Relaxed surfaces of Al2ZnGeN4 (Pmn21)

Miller indices refer to the conventional cell with roughly a = 6.3 Å, b = 5.4 Å, c = 5.1 Å. A slab's termination, or an adsorbate's site, needn't be the most stable one. Unless it was free, the lattice is the bulk crystal's, which may come from another functional.

A (010) slab (8 Al, 4 Ge, 16 N and 4 Zn atoms), relaxed in r2SCAN:
32
Lattice="5.0971 0 0 0 6.3179 0 0 0 23.0268" pbc="T T F"
N 3.063 0 6.98
Zn 4.935 0 7.182
N 3.252 3.159 7.192
Ge 4.989 3.159 7.358
Al 2.589 1.517 7.819
Al 2.589 4.801 7.819
N 0.697 1.66 7.945
N 0.697 4.658 7.945
N 3.22 1.49 9.675
N 3.22 4.828 9.675
Al 0.003 1.572 9.764
Al 0.003 4.746 9.764
N 0.698 0 10.481
Ge 2.569 0 10.556
Zn 2.566 3.159 10.583
N 0.509 3.159 10.658
Zn 0.017 0 12.443
N 3.057 0 12.369
Ge 0.02 3.159 12.471
N 3.247 3.159 12.546
Al 2.552 1.587 13.263
Al 2.552 4.731 13.263
N 0.671 1.669 13.352
N 0.671 4.649 13.352
N 3.246 1.499 15.082
N 3.246 4.819 15.082
Al 0.04 1.642 15.208
Al 0.04 4.676 15.208
Ge 2.441 0 15.669
N 0.704 0 15.835
Zn 2.387 3.159 15.845
N 0.514 3.159 16.046

A (110) slab (12 Al, 6 Ge, 24 N and 6 Zn atoms), relaxed in r2SCAN:
48
Lattice="5.0971 0 0 0 8.3131 0 0 0 25.5772" pbc="T T F"
N 0.547 1.823 7.022
Zn 2.446 1.678 7.133
N 3.24 8.248 7.35
Al 4.99 0.228 7.518
N 0.687 4.722 8.105
Ge 0.04 3.021 8.288
Al 2.459 4.679 8.299
N 3.258 3.051 8.421
N 0.693 7.621 8.906
Ge 2.557 7.701 8.938
Al 0.014 5.931 9.33
N 3.229 5.997 9.279
N 0.672 2.474 10.006
Al 2.559 2.327 10.066
N 3.049 0.529 10.364
Zn 0.014 0.594 10.409
Zn 2.552 5.334 11.122
N 0.499 5.363 11.103
N 3.219 3.436 11.447
Al 0.015 3.545 11.396
Al 2.557 8.276 12.1
N 0.668 8.229 12.206
Ge 0.003 6.518 12.472
N 3.234 6.58 12.561
N 0.686 2.844 13.017
Ge 2.551 2.906 13.105
N 3.216 1.195 13.371
Al 0.008 1.148 13.477
N 0.67 5.988 14.13
Al 2.564 5.879 14.181
Zn 0.004 4.09 14.455
N 3.048 4.061 14.474
Zn 2.563 0.517 15.168
N 0.5 0.582 15.213
Al 0.01 7.096 15.511
N 3.221 6.95 15.571
Al 2.562 3.493 16.247
N 0.68 3.427 16.298
Ge 0.008 1.723 16.639
N 3.242 1.803 16.671
N 0.71 6.373 17.156
Al 5.008 4.745 17.278
Ge 2.589 6.403 17.289
N 3.235 4.702 17.472
Al 2.441 0.883 18.059
N 0.691 1.176 18.228
Zn 4.994 7.746 18.445
N 3.095 7.6 18.555

A (100) slab (8 Al, 4 Ge, 16 N and 4 Zn atoms), relaxed in r2SCAN with the first 16 atoms held:
32
Lattice="5.0971 0 0 0 5.4029 0 0 0 25.0994" pbc="T T F"
Zn 0.004 0.902 10.129
N 3.044 0.86 10.129
N 0.679 4.369 10.129
Ge 2.545 4.47 10.129
N 3.212 3.563 11.605
Al 2.552 1.799 11.706
Al 0.003 3.604 11.711
N 0.663 1.84 11.811
Ge 5.093 0.933 13.288
N 3.228 1.034 13.288
N 0.496 4.543 13.288
Zn 2.552 4.501 13.288
N 0.663 1.84 14.764
Al 2.552 1.799 14.87
Al 0.003 3.604 14.865
N 3.212 3.563 14.97
N 3.251 1 7.01
N 0.554 4.529 7
Zn 2.46 4.634 7.101
Ge 4.972 0.744 7.213
N 0.693 1.861 8.411
Al 2.571 1.816 8.518
Al 0.007 3.598 8.51
N 3.225 3.564 8.647
Zn 0.018 0.879 16.547
N 3.058 0.852 16.459
N 0.687 4.369 16.456
Ge 2.557 4.468 16.481
Al 2.413 1.923 17.847
Al 5.028 3.362 17.823
N 3.239 3.549 17.928
N 0.684 1.802 18.195

A (230) slab (28 Al, 14 Ge, 56 N and 14 Zn atoms), relaxed in r2SCAN:
112
Lattice="5.0971 0 0 0 21.8178 0 0 0 24.8986" pbc="T T F"
N 0.675 2.278 7.04
N 3.23 5.894 6.987
N 0.544 7.811 7.038
N 3.253 0.558 7.078
Zn 2.443 7.656 7.122
Al 2.458 2.167 7.248
Al 4.978 6.159 7.213
Ge 4.999 0.682 7.259
N 3.212 3.308 8.436
N 0.686 4.978 8.39
Ge 2.55 5.056 8.442
Al 5.091 3.266 8.519
Ge 0.039 8.748 8.512
N 3.249 14.046 8.543
N 3.08 19.524 8.504
Al 2.589 21.234 8.484
N 0.692 21.464 8.489
N 3.255 8.746 8.644
N 0.569 15.963 8.601
N 0.691 10.441 8.654
Zn 2.48 15.833 8.681
Zn 4.958 19.577 8.702
Al 2.464 10.381 8.829
Al 5.001 14.308 8.77
N 3.236 11.478 10.042
N 0.705 13.141 9.963
Ge 2.568 13.235 10.012
Al 2.584 18.646 10.016
N 3.208 0.373 10.08
Al 5.095 0.469 10.124
N 0.488 2.322 10.109
Zn 2.55 2.271 10.144
N 3.04 5.894 10.062
Zn 0.006 5.963 10.132
Al 2.555 7.728 10.12
N 0.667 7.871 10.093
Al 0.02 11.415 10.083
Ge 0.033 16.855 10.094
N 3.266 16.902 10.21
N 0.7 18.59 10.188
N 0.694 21.291 11.529
N 3.061 14.074 11.622
N 3.228 19.601 11.586
Ge 2.568 21.316 11.614
Ge 5.093 3.2 11.691
Al 2.55 5.003 11.659
N 3.216 8.545 11.691
Al 0.014 8.676 11.66
N 0.502 10.504 11.719
Zn 2.555 10.496 11.714
Zn 0.022 14.128 11.694
Al 2.579 15.921 11.669
N 0.692 16.038 11.658
Al 0.017 19.516 11.681
N 3.227 3.251 11.781
N 0.659 4.935 11.752
N 3.208 5.974 13.147
N 0.679 7.658 13.118
Zn 0.006 0.413 13.184
N 3.05 0.405 13.18
Al 2.562 2.233 13.238
N 0.667 2.364 13.207
Al 0.002 5.906 13.239
Ge 2.544 7.709 13.207
Al 2.566 13.211 13.218
N 3.241 16.689 13.241
Al 0.03 16.806 13.23
Zn 2.571 18.599 13.204
Ge 0.02 11.41 13.284
N 0.679 13.125 13.313
N 0.513 18.653 13.276
N 3.242 11.435 13.369
N 3.248 14.137 14.71
N 0.718 15.824 14.688
N 3.215 3.038 14.806
Al 0.006 3.181 14.778
Zn 2.554 4.946 14.767
N 0.492 5.015 14.837
Zn 0.002 8.638 14.754
N 3.037 8.587 14.79
Al 2.547 10.44 14.775
N 0.659 10.536 14.819
Ge 2.582 15.872 14.805
Al 2.569 21.311 14.815
Al 0.036 14.081 14.883
Ge 0.019 19.492 14.886
N 3.254 19.586 14.936
N 0.687 21.249 14.857
Al 5.013 0.528 16.069
Al 2.452 18.419 16.129
N 3.239 0.468 16.245
Zn 2.41 13.15 16.197
Zn 5.029 16.893 16.218
N 0.707 2.163 16.255
N 3.118 16.763 16.298
Ge 2.587 2.161 16.386
Al 2.542 7.642 16.379
N 3.241 11.263 16.41
Al 0.04 11.493 16.415
N 0.532 13.202 16.395
N 0.701 18.681 16.355
Ge 0.002 5.853 16.456
N 3.235 5.931 16.509
N 0.663 7.601 16.463
Ge 2.451 10.226 17.64
Al 2.429 4.749 17.685
Al 5.006 8.742 17.651
Zn 4.992 3.253 17.777
N 0.704 10.351 17.82
N 3.093 3.098 17.861
N 0.681 5.015 17.912
N 3.224 8.631 17.859

A (120) slab (20 Al, 10 Ge, 40 N and 10 Zn atoms), relaxed in r2SCAN:
80
Lattice="5.0971 0 0 0 13.7425 0 0 0 25.8858" pbc="T T F"
N 3.255 1.171 7.054
Ge 5.002 1.278 7.246
N 0.68 2.883 7.2
Al 2.464 2.758 7.396
N 3.234 6.502 7.559
Al 4.985 6.735 7.812
Zn 2.472 8.264 7.918
N 0.561 8.39 7.856
N 3.078 11.913 8.159
N 0.693 0.101 8.35
Al 2.59 13.622 8.318
Zn 4.958 11.964 8.362
N 3.216 3.761 8.701
Al 5.094 3.711 8.78
N 0.691 5.422 8.848
Ge 2.557 5.508 8.91
Ge 0.024 9.101 9.442
N 3.258 9.123 9.574
Al 2.581 10.886 9.57
N 0.696 10.801 9.735
N 3.21 0.646 10.008
Al 0.001 0.747 10.073
N 0.491 2.584 10.247
Zn 2.554 2.539 10.276
N 3.043 6.144 10.62
Zn 0.006 6.196 10.696
Al 2.564 7.977 10.893
N 0.677 8.092 10.904
N 3.226 11.647 11.233
Al 0.016 11.569 11.314
N 0.694 13.334 11.353
Ge 2.566 13.361 11.435
Ge 0 3.279 11.922
N 3.232 3.318 12.008
Al 2.554 5.074 12.098
N 0.663 4.991 12.186
Al 0.014 8.687 12.547
N 3.223 8.565 12.566
Zn 2.563 10.488 12.735
N 0.509 10.497 12.805
N 3.058 0.341 13.081
Zn 0.014 0.35 13.15
Al 2.562 2.151 13.339
N 0.674 2.273 13.32
N 3.212 5.847 13.7
Al 0.005 5.764 13.788
N 0.683 7.52 13.878
Ge 2.548 7.559 13.964
Ge 0.018 11.22 14.451
N 3.243 11.246 14.533
Al 2.564 13.012 14.572
N 0.677 12.933 14.653
N 3.225 2.746 14.982
Al 0.016 2.861 14.993
Zn 2.555 4.642 15.19
N 0.494 4.694 15.266
Zn 0.005 8.299 15.61
N 3.04 8.254 15.639
Al 2.55 10.091 15.813
N 0.662 10.192 15.878
N 3.244 0.037 16.151
N 0.71 1.715 16.312
Al 0.033 13.694 16.316
Ge 2.573 1.737 16.444
Ge 0.008 5.33 16.975
N 3.24 5.416 17.038
Al 2.546 7.127 17.106
N 0.667 7.077 17.185
N 3.241 10.737 17.536
Zn 2.41 12.616 17.524
Al 0.041 10.958 17.567
N 0.529 12.668 17.727
N 3.11 2.448 18.03
Zn 5.021 2.574 17.968
Al 2.436 4.103 18.074
N 0.686 4.336 18.327
Al 5.012 8.08 18.49
Ge 2.454 9.56 18.64
N 3.228 7.955 18.686
N 0.707 9.667 18.832

A (210) slab (16 Al, 8 Ge, 32 N and 8 Zn atoms), relaxed in r2SCAN:
64
Lattice="5.0971 0 0 0 12.5173 0 0 0 23.1687" pbc="T T F"
N 0.692 2.458 6.934
N 0.672 11.627 7.044
N 0.542 5.513 7.118
N 0.677 8.577 7.167
Al 2.401 2.345 7.279
Zn 2.436 5.46 7.26
Al 2.441 8.594 7.341
Ge 2.373 11.714 7.323
Zn 0.011 0.847 7.725
Al 0.045 3.897 7.833
N 3.244 10.183 7.758
N 3.096 0.737 7.939
Ge 0.044 7.025 7.922
Al 0.022 10.136 7.878
N 3.25 3.814 8.003
N 3.261 7.131 8.034
N 0.696 3.778 9.695
N 0.678 7.113 9.72
Al 2.557 0.772 9.821
Ge 2.55 3.865 9.768
Al 2.556 6.994 9.818
N 0.491 10.173 9.769
N 0.684 0.74 9.869
Zn 2.531 10.139 9.851
Al 0.032 2.321 10.648
N 3.238 2.337 10.563
Zn 0.032 5.431 10.648
N 3.071 5.4 10.669
Al 0.015 8.569 10.663
Ge 0.014 11.739 10.654
N 3.239 11.802 10.733
N 3.22 8.494 10.755
N 0.69 8.45 12.436
N 0.671 11.758 12.414
N 0.523 2.334 12.5
Zn 2.581 2.303 12.521
Al 2.58 5.413 12.521
Ge 2.563 8.512 12.514
Al 2.564 11.682 12.505
N 0.689 5.397 12.605
Al 0.008 6.962 13.348
N 3.232 6.994 13.3
Zn 5.079 10.112 13.318
N 3.227 0.621 13.449
Al 0.007 0.74 13.351
Ge 0.001 3.869 13.401
N 3.04 10.078 13.4
N 3.245 3.956 13.474
N 0.712 0.603 15.134
Ge 2.593 0.709 15.247
N 0.702 3.92 15.166
N 0.548 6.997 15.23
Al 2.593 3.837 15.336
Al 2.57 10.115 15.291
Zn 2.559 6.887 15.444
N 0.695 10.068 15.411
Ge 4.922 8.538 15.845
Al 4.99 11.658 15.827
Zn 4.984 2.274 15.909
Al 4.95 5.389 15.889
N 3.226 11.674 16.002
N 3.09 2.221 16.051
N 3.221 8.625 16.125
N 3.241 5.276 16.235
